Relaxed structures from a DFT study of N at the coincidence interface of Ir(111) with TiN(001)

They can include metastable forms and reference structures, such as a clean host or a free molecule. Learned potentials proposed many of the starting structures, and made any amorphous part.

A periodic cell (Ir96N45Ti44), relaxed in r2SCAN with the first 38 atoms held:
185
Lattice="-2.7187 9.4178 0 -10.8748 0 0 0.2571 1.3973 22.3014" pbc="T T T"
N -5.937 3.401 18.472
N -7.629 5.966 18.516
N -6.96 10.257 18.512
N -11.836 6.86 18.606
N -2.69 9.404 18.612
N -8.371 1.734 18.723
N -9.361 8.602 18.7
Ti -6.284 1.342 18.767
Ti -10.405 1.964 18.813
N -1.811 2.458 18.809
Ti -3.92 2.897 18.772
Ti -7.946 3.894 18.773
N -10.057 4.355 18.791
Ti -1.383 4.905 18.84
N -3.48 5.051 18.765
Ti -5.589 5.459 18.767
Ti -9.641 6.406 18.839
Ti -3.129 7.415 18.84
N -5.197 7.61 18.753
Ti -7.311 8.134 18.844
Ti -11.398 8.884 18.81
Ti -4.929 9.83 18.854
Ir -3.888 4.589 20.838
Ir -7.953 2.192 20.867
Ir -2.466 2.212 20.887
Ir -9.377 4.56 20.905
Ir -5.247 6.966 20.889
Ir -9.305 9.245 20.907
Ir -5.199 2.216 21.119
Ir -6.604 4.586 21.119
Ir -7.972 6.931 21.127
Ir -6.56 9.273 21.144
Ir -10.712 6.916 21.18
Ir -2.5 6.92 21.243
Ir -12.048 9.262 21.243
Ir -3.856 9.263 21.194
Ir -10.679 2.202 21.27
Ir -1.155 4.558 21.277
Ir -8.266 2.342 0.942
Ir -9.619 9.402 0.926
Ir -2.813 2.348 1.032
Ir -5.511 2.372 0.977
Ir -9.617 4.7 1.028
Ir -6.867 4.716 0.986
Ir -4.176 4.717 1.005
Ir -8.251 7.06 1.008
Ir -5.515 7.083 1.032
Ir -6.871 9.453 1.003
Ir -10.94 2.365 1.121
Ir -1.426 4.699 1.137
Ir -10.955 7.081 1.085
Ir -2.786 7.051 1.127
Ir -12.306 9.438 1.102
Ir -4.159 9.417 1.088
Ir -6.884 1.566 3.195
Ir -4.185 1.566 3.225
Ir -8.231 3.92 3.203
Ir -5.534 3.915 3.204
Ir -6.889 6.275 3.199
Ir -4.184 6.26 3.243
Ir -8.249 8.634 3.193
Ir -5.541 8.627 3.24
Ir -9.569 1.577 3.283
Ir -1.442 1.562 3.257
Ir -10.927 3.927 3.299
Ir -2.821 3.91 3.252
Ir -12.293 6.274 3.29
Ir -9.586 6.282 3.256
Ir -10.94 8.639 3.27
Ir -2.787 8.627 3.271
Ir -5.551 0.786 5.446
Ir -2.806 0.769 5.416
Ir -4.185 3.133 5.432
Ir -1.429 3.137 5.444
Ir -5.545 5.482 5.436
Ir -2.795 5.482 5.434
Ir -6.913 7.836 5.431
Ir -4.156 7.831 5.419
Ir -10.937 0.782 5.457
Ir -8.224 0.78 5.512
Ir -9.569 3.139 5.501
Ir -6.9 3.127 5.459
Ir -10.935 5.497 5.515
Ir -8.248 5.48 5.48
Ir -12.298 7.846 5.49
Ir -9.598 7.841 5.498
Ir -2.8 2.336 7.569
Ir -10.937 2.356 7.633
Ir -4.159 4.697 7.616
Ir -1.435 4.694 7.644
Ir -2.8 7.039 7.622
Ir -5.535 7.06 7.586
Ir -6.896 9.414 7.588
Ir -4.16 9.389 7.599
Ir -5.534 2.353 7.66
Ir -6.887 4.691 7.661
Ir -8.247 7.038 7.693
Ir -12.307 9.403 7.685
Ir -8.199 2.345 7.807
Ir -9.565 4.705 7.799
Ir -10.943 7.067 7.795
Ir -9.595 9.398 7.752
Ir -4.227 1.488 9.779
Ir -1.345 1.478 9.769
Ir -5.529 3.927 9.836
Ir -2.811 3.947 9.827
Ir -4.193 6.255 9.824
Ir -5.56 8.569 9.774
Ir -9.618 1.515 9.883
Ir -10.995 3.873 9.856
Ir -1.525 6.235 9.861
Ir -6.87 6.26 9.859
Ir -8.239 8.599 9.898
Ir -2.859 8.594 9.851
Ir -6.859 1.522 10.198
Ir -9.656 6.244 10.242
Ir -11.048 8.598 10.181
Ir -8.272 3.865 10.253
N -2.785 2.21 10.837
Ti -3.46 5.169 12.135
Ti -5.125 7.591 12.099
N -6.33 1.302 12.328
Ti -8.492 1.744 12.287
Ti -5.87 3.381 12.296
Ti -10.181 4.281 12.276
Ti -7.63 6.014 12.296
Ti -11.912 6.87 12.3
Ti -9.375 8.583 12.256
N -11.473 8.962 12.335
Ti -2.785 9.523 12.274
Ti -6.779 10.086 12.329
Ti -1.708 2.702 12.357
N -8.052 3.873 12.379
N -9.743 6.415 12.375
N -7.22 8.102 12.516
N -10.544 2.209 12.587
N -1.372 4.729 12.62
N -5.523 5.57 12.574
N -3.083 7.237 12.583
N -4.79 9.733 12.573
N -3.908 3.17 12.661
Ti -6.32 1.275 14.434
N -7.655 5.98 14.449
N -9.386 8.562 14.435
N -6.907 10.265 14.431
N -8.408 1.713 14.461
Ti -3.783 2.99 14.507
N -5.958 3.43 14.46
Ti -8.064 3.877 14.468
N -10.132 4.303 14.539
Ti -5.535 5.555 14.496
Ti -9.756 6.431 14.475
N -11.857 6.859 14.48
Ti -3.086 7.305 14.515
Ti -7.281 8.107 14.492
Ti -11.491 8.966 14.485
N -2.704 9.414 14.481
Ti -4.802 9.805 14.52
Ti -10.514 2.12 14.554
N -1.733 2.566 14.569
Ti -1.348 4.775 14.57
N -3.447 5.147 14.623
N -5.171 7.683 14.577
Ti -5.925 3.383 16.545
N -6.309 1.279 16.572
Ti -8.395 1.7 16.586
N -3.823 2.987 16.645
N -8.04 3.84 16.586
N -5.54 5.557 16.643
Ti -7.672 6.041 16.579
N -9.743 6.432 16.614
Ti -11.814 6.88 16.618
N -7.282 8.119 16.642
Ti -9.372 8.599 16.572
N -11.467 8.994 16.617
Ti -2.726 9.409 16.627
Ti -6.921 10.199 16.572
N -10.506 2.151 16.706
Ti -1.718 2.566 16.741
Ti -10.136 4.255 16.692
N -1.344 4.689 16.729
Ti -3.447 5.15 16.701
N -3.092 7.264 16.692
Ti -5.189 7.677 16.673
N -4.821 9.813 16.678

A periodic cell (Ir96N45Ti44), relaxed in r2SCAN with the first 38 atoms held:
185
Lattice="-2.7187 9.4178 0 -10.8748 0 0 0.2571 1.3973 22.3014" pbc="T T T"
N -5.937 3.401 18.472
N -7.629 5.966 18.516
N -6.96 10.257 18.512
N -11.836 6.86 18.606
N -2.69 9.404 18.612
N -8.371 1.734 18.723
N -9.361 8.602 18.7
Ti -6.284 1.342 18.767
Ti -10.405 1.964 18.813
N -1.811 2.458 18.809
Ti -3.92 2.897 18.772
Ti -7.946 3.894 18.773
N -10.057 4.355 18.791
Ti -1.383 4.905 18.84
N -3.48 5.051 18.765
Ti -5.589 5.459 18.767
Ti -9.641 6.406 18.839
Ti -3.129 7.415 18.84
N -5.197 7.61 18.753
Ti -7.311 8.134 18.844
Ti -11.398 8.884 18.81
Ti -4.929 9.83 18.854
Ir -3.888 4.589 20.838
Ir -7.953 2.192 20.867
Ir -2.466 2.212 20.887
Ir -9.377 4.56 20.905
Ir -5.247 6.966 20.889
Ir -9.305 9.245 20.907
Ir -5.199 2.216 21.119
Ir -6.604 4.586 21.119
Ir -7.972 6.931 21.127
Ir -6.56 9.273 21.144
Ir -10.712 6.916 21.18
Ir -2.5 6.92 21.243
Ir -12.048 9.262 21.243
Ir -3.856 9.263 21.194
Ir -10.679 2.202 21.27
Ir -1.155 4.558 21.277
Ir -8.274 2.348 0.938
Ir -9.623 9.409 0.924
Ir -5.514 2.379 0.974
Ir -2.817 2.355 1.029
Ir -9.622 4.705 1.023
Ir -6.871 4.722 0.982
Ir -4.183 4.724 1
Ir -8.256 7.067 1.004
Ir -5.519 7.091 1.035
Ir -6.874 9.459 1
Ir -10.947 2.372 1.117
Ir -1.431 4.707 1.133
Ir -10.96 7.088 1.082
Ir -2.791 7.057 1.126
Ir -12.313 9.444 1.101
Ir -4.164 9.425 1.085
Ir -6.894 1.577 3.182
Ir -4.192 1.578 3.22
Ir -8.24 3.928 3.195
Ir -5.542 3.927 3.198
Ir -2.827 3.923 3.248
Ir -9.595 6.292 3.248
Ir -6.896 6.285 3.2
Ir -4.19 6.274 3.245
Ir -8.256 8.645 3.187
Ir -5.549 8.638 3.238
Ir -9.581 1.591 3.275
Ir -1.449 1.574 3.253
Ir -10.934 3.94 3.294
Ir -12.301 6.285 3.289
Ir -10.95 8.649 3.261
Ir -2.795 8.638 3.27
Ir -5.566 0.802 5.43
Ir -2.811 0.792 5.408
Ir -6.909 3.141 5.448
Ir -4.187 3.145 5.426
Ir -1.441 3.152 5.446
Ir -5.553 5.489 5.424
Ir -2.801 5.495 5.433
Ir -4.165 7.847 5.415
Ir -6.918 7.852 5.423
Ir -8.249 0.797 5.49
Ir -0.074 0.797 5.457
Ir -9.588 3.152 5.509
Ir -10.945 5.508 5.516
Ir -8.262 5.481 5.458
Ir -12.31 7.863 5.492
Ir -9.613 7.852 5.481
Ir -10.961 2.368 7.641
Ir -5.547 2.374 7.628
Ir -2.805 2.354 7.598
Ir -6.904 4.706 7.649
Ir -4.177 4.717 7.597
Ir -1.454 4.718 7.641
Ir -5.552 7.067 7.578
Ir -2.817 7.06 7.622
Ir -6.916 9.429 7.56
Ir -4.182 9.41 7.593
Ir -8.251 7.041 7.655
Ir -12.324 9.421 7.699
Ir -9.621 9.433 7.683
Ir -8.222 2.36 7.812
Ir -9.58 4.725 7.815
Ir -10.958 7.082 7.798
Ir -4.179 1.655 9.747
Ir -1.439 1.57 9.823
Ir -5.522 3.929 9.84
Ir -2.807 3.922 9.836
Ir -6.897 6.243 9.837
Ir -4.214 6.271 9.814
Ir -8.4 8.547 9.812
Ir -5.521 8.565 9.754
Ir -9.671 1.52 9.898
Ir -11.043 3.885 9.863
Ir -1.56 6.247 9.859
Ir -2.901 8.625 9.851
Ir -6.9 1.549 10.139
Ir -11.08 8.612 10.212
Ir -8.298 3.876 10.256
Ir -9.704 6.226 10.271
N -6.958 9.436 10.754
Ti -1.717 2.677 12.128
Ti -3.428 5.119 12.11
Ti -5.115 7.541 12.151
N -6.298 1.285 12.33
Ti -8.457 1.736 12.271
Ti -5.87 3.343 12.293
Ti -10.192 4.255 12.294
Ti -7.624 5.993 12.264
Ti -11.916 6.865 12.293
Ti -9.351 8.59 12.294
N -11.453 8.959 12.344
Ti -2.804 9.578 12.278
N -8.037 3.853 12.38
N -9.739 6.411 12.39
Ti -4.075 0.892 12.488
N -10.552 2.209 12.571
N -3.803 2.996 12.581
N -1.366 4.72 12.603
N -5.499 5.557 12.567
N -3.091 7.216 12.577
N -7.229 7.971 12.623
N -4.792 9.896 12.561
N -5.923 3.412 14.44
Ti -6.328 1.282 14.474
N -8.405 1.708 14.454
Ti -3.743 3.021 14.531
Ti -8.061 3.864 14.467
N -10.13 4.293 14.53
Ti -5.533 5.5 14.492
N -7.644 5.948 14.475
Ti -9.756 6.418 14.47
N -11.854 6.849 14.477
Ti -3.09 7.303 14.506
Ti -7.234 8.082 14.479
N -9.38 8.557 14.457
Ti -11.501 8.967 14.472
N -2.701 9.418 14.469
Ti -4.774 9.852 14.535
N -6.899 10.258 14.513
Ti -10.514 2.134 14.553
N -1.721 2.572 14.614
Ti -1.34 4.741 14.55
N -3.439 5.115 14.599
N -5.156 7.69 14.563
Ti -5.938 3.377 16.543
N -6.31 1.275 16.593
Ti -8.388 1.694 16.587
N -3.815 2.982 16.647
N -8.036 3.836 16.586
N -5.535 5.555 16.641
Ti -7.665 6.034 16.594
N -9.74 6.428 16.612
Ti -11.821 6.878 16.618
N -7.277 8.109 16.648
Ti -9.37 8.595 16.574
N -11.464 8.989 16.61
Ti -2.726 9.41 16.624
Ti -6.911 10.213 16.579
N -10.503 2.149 16.708
Ti -10.13 4.256 16.693
N -1.342 4.689 16.729
Ti -3.442 5.142 16.702
N -3.089 7.258 16.685
Ti -5.174 7.664 16.673
N -4.811 9.813 16.685
Ti -1.712 2.568 16.755

A periodic cell (Ir96N45Ti44), relaxed in r2SCAN with the first 38 atoms held:
185
Lattice="-2.7187 9.4178 0 -10.8748 0 0 0.2571 1.3973 22.3014" pbc="T T T"
N -5.937 3.401 18.472
N -7.629 5.966 18.516
N -6.96 10.257 18.512
N -11.836 6.86 18.606
N -2.69 9.404 18.612
N -8.371 1.734 18.723
N -9.361 8.602 18.7
Ti -6.284 1.342 18.767
Ti -10.405 1.964 18.813
N -1.811 2.458 18.809
Ti -3.92 2.897 18.772
Ti -7.946 3.894 18.773
N -10.057 4.355 18.791
Ti -1.383 4.905 18.84
N -3.48 5.051 18.765
Ti -5.589 5.459 18.767
Ti -9.641 6.406 18.839
Ti -3.129 7.415 18.84
N -5.197 7.61 18.753
Ti -7.311 8.134 18.844
Ti -11.398 8.884 18.81
Ti -4.929 9.83 18.854
Ir -3.888 4.589 20.838
Ir -7.953 2.192 20.867
Ir -2.466 2.212 20.887
Ir -9.377 4.56 20.905
Ir -5.247 6.966 20.889
Ir -9.305 9.245 20.907
Ir -5.199 2.216 21.119
Ir -6.604 4.586 21.119
Ir -7.972 6.931 21.127
Ir -6.56 9.273 21.144
Ir -10.712 6.916 21.18
Ir -2.5 6.92 21.243
Ir -12.048 9.262 21.243
Ir -3.856 9.263 21.194
Ir -10.679 2.202 21.27
Ir -1.155 4.558 21.277
Ir -8.266 2.355 0.946
Ir -9.617 9.414 0.928
Ir -5.51 2.383 0.976
Ir -2.818 2.364 1.032
Ir -9.615 4.712 1.03
Ir -6.866 4.726 0.987
Ir -4.18 4.729 1.002
Ir -8.249 7.072 1.007
Ir -5.516 7.095 1.033
Ir -6.872 9.465 1
Ir -10.938 2.378 1.115
Ir -1.426 4.71 1.135
Ir -10.951 7.091 1.08
Ir -2.787 7.06 1.124
Ir -12.301 9.445 1.092
Ir -4.164 9.436 1.073
Ir -6.881 1.582 3.194
Ir -4.186 1.586 3.226
Ir -8.23 3.93 3.209
Ir -5.535 3.934 3.206
Ir -2.825 3.93 3.249
Ir -6.885 6.295 3.204
Ir -4.185 6.283 3.247
Ir -8.243 8.652 3.194
Ir -5.531 8.655 3.224
Ir -9.57 1.583 3.269
Ir -1.445 1.583 3.25
Ir -10.929 3.94 3.297
Ir -12.299 6.295 3.284
Ir -9.584 6.299 3.251
Ir -10.943 8.658 3.263
Ir -2.799 8.654 3.252
Ir -2.807 0.803 5.417
Ir -4.179 3.152 5.438
Ir -1.44 3.161 5.447
Ir -5.545 5.501 5.436
Ir -2.794 5.505 5.431
Ir -6.891 7.877 5.416
Ir -4.162 7.861 5.415
Ir -8.223 0.798 5.51
Ir -5.548 0.807 5.452
Ir -0.072 0.806 5.451
Ir -9.578 3.143 5.476
Ir -6.895 3.145 5.47
Ir -10.938 5.518 5.496
Ir -8.239 5.498 5.46
Ir -12.313 7.881 5.463
Ir -9.592 7.869 5.474
Ir -10.969 2.368 7.64
Ir -2.799 2.367 7.615
Ir -4.161 4.732 7.609
Ir -1.457 4.729 7.65
Ir -5.527 7.084 7.598
Ir -2.82 7.08 7.619
Ir -4.17 9.421 7.608
Ir -6.887 9.467 7.607
Ir -5.518 2.384 7.67
Ir -9.568 4.56 7.728
Ir -6.861 4.703 7.678
Ir -8.131 7.136 7.661
Ir -11.078 7.172 7.727
Ir -12.331 9.455 7.695
Ir -8.188 2.351 7.821
Ir -9.59 9.447 7.77
N -9.597 6.282 8.601
Ir -4.142 1.559 9.826
Ir -1.433 1.581 9.832
Ir -2.788 3.931 9.836
Ir -4.186 6.291 9.816
Ir -5.561 8.633 9.809
Ir -9.651 1.545 9.897
Ir -11.012 3.899 9.89
Ir -5.482 3.941 9.854
Ir -6.846 6.284 9.882
Ir -1.538 6.274 9.882
Ir -8.215 8.65 9.928
Ir -2.877 8.641 9.858
Ir -6.837 1.543 10.188
Ir -11.061 8.637 10.23
Ir -8.262 3.885 10.303
Ir -9.627 6.305 10.529
Ti -1.746 2.672 12.135
Ti -3.439 5.122 12.108
Ti -5.123 7.571 12.113
Ti -6.805 10.09 12.247
N -6.329 1.278 12.332
Ti -8.469 1.717 12.284
Ti -5.846 3.328 12.281
Ti -10.204 4.233 12.345
Ti -7.595 5.977 12.337
Ti -11.939 6.867 12.326
Ti -9.359 8.553 12.295
Ti -2.794 9.555 12.269
N -8.042 3.844 12.405
N -11.472 8.954 12.358
N -7.224 8.045 12.543
N -4.801 9.82 12.543
N -10.562 2.197 12.578
N -3.812 2.999 12.56
N -1.38 4.703 12.617
N -5.512 5.536 12.572
N -9.756 6.4 12.557
N -3.08 7.219 12.586
Ti -6.306 1.272 14.45
N -5.919 3.397 14.439
N -6.904 10.245 14.438
N -8.407 1.701 14.46
Ti -3.762 2.934 14.476
Ti -8.054 3.84 14.469
Ti -5.503 5.494 14.49
N -7.637 5.957 14.479
Ti -9.766 6.412 14.484
N -11.87 6.84 14.505
Ti -3.102 7.314 14.511
Ti -7.248 8.117 14.486
N -9.383 8.561 14.467
Ti -11.495 8.973 14.494
N -2.713 9.411 14.474
Ti -4.804 9.834 14.502
Ti -10.534 2.114 14.557
N -1.736 2.546 14.596
N -10.139 4.277 14.557
Ti -1.369 4.738 14.563
N -3.449 5.108 14.602
N -5.165 7.68 14.561
Ti -5.924 3.373 16.545
N -6.306 1.27 16.577
Ti -8.392 1.689 16.588
N -3.819 2.974 16.641
N -8.035 3.831 16.587
N -5.538 5.55 16.64
Ti -7.656 6.031 16.59
N -9.742 6.428 16.631
Ti -11.834 6.885 16.627
N -7.278 8.111 16.641
Ti -9.369 8.592 16.589
N -11.469 8.989 16.621
Ti -2.732 9.411 16.628
Ti -6.91 10.203 16.584
N -10.508 2.145 16.708
Ti -10.138 4.244 16.699
N -1.348 4.679 16.732
Ti -3.446 5.126 16.699
N -3.092 7.256 16.688
Ti -5.182 7.666 16.669
N -4.82 9.81 16.677
Ti -1.725 2.558 16.75

A periodic cell (Ir96N45Ti44), relaxed in r2SCAN with the first 38 atoms held:
185
Lattice="-2.7187 9.4178 0 -10.8748 0 0 0.2571 1.3973 22.3014" pbc="T T T"
N -5.937 3.401 18.472
N -7.629 5.966 18.516
N -6.96 10.257 18.512
N -11.836 6.86 18.606
N -2.69 9.404 18.612
N -8.371 1.734 18.723
N -9.361 8.602 18.7
Ti -6.284 1.342 18.767
Ti -10.405 1.964 18.813
N -1.811 2.458 18.809
Ti -3.92 2.897 18.772
Ti -7.946 3.894 18.773
N -10.057 4.355 18.791
Ti -1.383 4.905 18.84
N -3.48 5.051 18.765
Ti -5.589 5.459 18.767
Ti -9.641 6.406 18.839
Ti -3.129 7.415 18.84
N -5.197 7.61 18.753
Ti -7.311 8.134 18.844
Ti -11.398 8.884 18.81
Ti -4.929 9.83 18.854
Ir -3.888 4.589 20.838
Ir -7.953 2.192 20.867
Ir -2.466 2.212 20.887
Ir -9.377 4.56 20.905
Ir -5.247 6.966 20.889
Ir -9.305 9.245 20.907
Ir -5.199 2.216 21.119
Ir -6.604 4.586 21.119
Ir -7.972 6.931 21.127
Ir -6.56 9.273 21.144
Ir -10.712 6.916 21.18
Ir -2.5 6.92 21.243
Ir -12.048 9.262 21.243
Ir -3.856 9.263 21.194
Ir -10.679 2.202 21.27
Ir -1.155 4.558 21.277
Ir -8.27 2.353 0.942
Ir -9.622 9.414 0.928
Ir -5.517 2.383 0.977
Ir -2.823 2.365 1.019
Ir -9.618 4.711 1.03
Ir -6.871 4.727 0.988
Ir -4.184 4.733 1.004
Ir -8.253 7.071 1.006
Ir -5.52 7.096 1.035
Ir -6.874 9.463 0.999
Ir -10.938 2.373 1.111
Ir -1.43 4.713 1.134
Ir -10.957 7.093 1.083
Ir -2.791 7.063 1.128
Ir -12.308 9.446 1.101
Ir -4.164 9.429 1.084
Ir -6.886 1.583 3.196
Ir -4.182 1.594 3.209
Ir -1.462 1.589 3.235
Ir -8.235 3.935 3.208
Ir -5.542 3.938 3.207
Ir -2.83 3.933 3.247
Ir -6.895 6.294 3.205
Ir -4.193 6.286 3.248
Ir -5.55 8.648 3.241
Ir -8.251 8.655 3.192
Ir -9.581 1.595 3.283
Ir -10.931 3.932 3.288
Ir -12.3 6.29 3.286
Ir -9.592 6.294 3.25
Ir -10.945 8.658 3.266
Ir -2.8 8.652 3.269
Ir -5.54 0.819 5.424
Ir -2.818 0.804 5.415
Ir -0.091 0.818 5.442
Ir -4.186 3.16 5.431
Ir -1.451 3.16 5.436
Ir -5.554 5.508 5.438
Ir -2.807 5.511 5.433
Ir -6.916 7.866 5.44
Ir -4.167 7.86 5.423
Ir -8.229 0.807 5.495
Ir -9.583 3.156 5.51
Ir -6.905 3.152 5.469
Ir -10.947 5.499 5.481
Ir -8.253 5.5 5.48
Ir -12.311 7.876 5.476
Ir -9.599 7.862 5.474
Ir -10.973 2.391 7.648
Ir -2.813 2.369 7.612
Ir -4.173 4.736 7.609
Ir -1.469 4.717 7.637
Ir -5.542 7.097 7.603
Ir -2.827 7.078 7.634
Ir -4.188 9.428 7.605
Ir -6.888 9.458 7.605
Ir -5.527 2.402 7.66
Ir -6.886 4.722 7.678
Ir -10.946 6.907 7.72
Ir -8.231 7.058 7.695
Ir -12.437 9.512 7.672
Ir -9.471 9.501 7.701
Ir -8.213 2.388 7.833
Ir -9.557 4.713 7.812
N -10.959 8.633 8.576
Ir -4.163 1.572 9.823
Ir -1.459 1.59 9.838
Ir -5.498 3.945 9.841
Ir -2.804 3.942 9.831
Ir -4.2 6.294 9.823
Ir -5.587 8.639 9.807
Ir -9.68 1.57 9.938
Ir -11.036 3.907 9.874
Ir -6.875 6.293 9.863
Ir -1.542 6.268 9.881
Ir -8.237 8.643 9.923
Ir -2.927 8.648 9.88
Ir -6.835 1.561 10.245
Ir -8.271 3.909 10.246
Ir -9.675 6.287 10.308
Ir -11.116 8.678 10.492
Ti -1.735 2.681 12.145
Ti -3.438 5.134 12.102
Ti -5.123 7.579 12.129
Ti -6.804 10.103 12.236
N -6.311 1.278 12.347
Ti -8.464 1.737 12.306
Ti -5.836 3.331 12.282
Ti -10.188 4.251 12.299
Ti -7.608 5.97 12.292
Ti -9.325 8.532 12.347
Ti -2.793 9.554 12.269
N -8.048 3.846 12.381
N -9.728 6.391 12.412
Ti -11.935 6.841 12.36
N -7.224 8.055 12.534
N -11.488 8.969 12.512
N -10.555 2.198 12.576
N -3.809 3 12.557
N -1.377 4.714 12.611
N -5.508 5.536 12.563
N -3.074 7.216 12.591
N -4.79 9.825 12.555
N -5.918 3.402 14.435
N -6.899 10.249 14.441
Ti -6.298 1.271 14.455
N -8.406 1.713 14.475
Ti -3.762 2.949 14.476
Ti -8.053 3.858 14.472
N -10.131 4.286 14.536
Ti -5.513 5.498 14.481
N -7.64 5.96 14.458
Ti -9.75 6.402 14.482
N -11.86 6.832 14.505
Ti -3.103 7.308 14.523
Ti -7.232 8.097 14.485
N -9.368 8.546 14.471
Ti -11.508 8.98 14.483
N -2.717 9.415 14.495
Ti -4.807 9.846 14.505
Ti -10.523 2.124 14.56
N -1.733 2.554 14.591
Ti -1.361 4.725 14.56
N -3.446 5.107 14.601
N -5.164 7.68 14.553
Ti -5.918 3.374 16.544
N -6.304 1.272 16.58
Ti -8.388 1.701 16.598
N -3.818 2.975 16.639
N -8.034 3.834 16.587
N -5.536 5.55 16.638
Ti -7.657 6.022 16.583
N -9.74 6.423 16.616
Ti -11.826 6.874 16.624
N -7.277 8.111 16.639
Ti -9.362 8.587 16.581
N -11.466 8.988 16.626
Ti -2.734 9.412 16.637
Ti -6.912 10.204 16.584
N -10.507 2.148 16.71
Ti -10.134 4.254 16.692
N -1.345 4.682 16.728
Ti -3.446 5.131 16.696
N -3.092 7.255 16.69
Ti -5.184 7.665 16.669
N -4.818 9.811 16.677
Ti -1.723 2.561 16.75
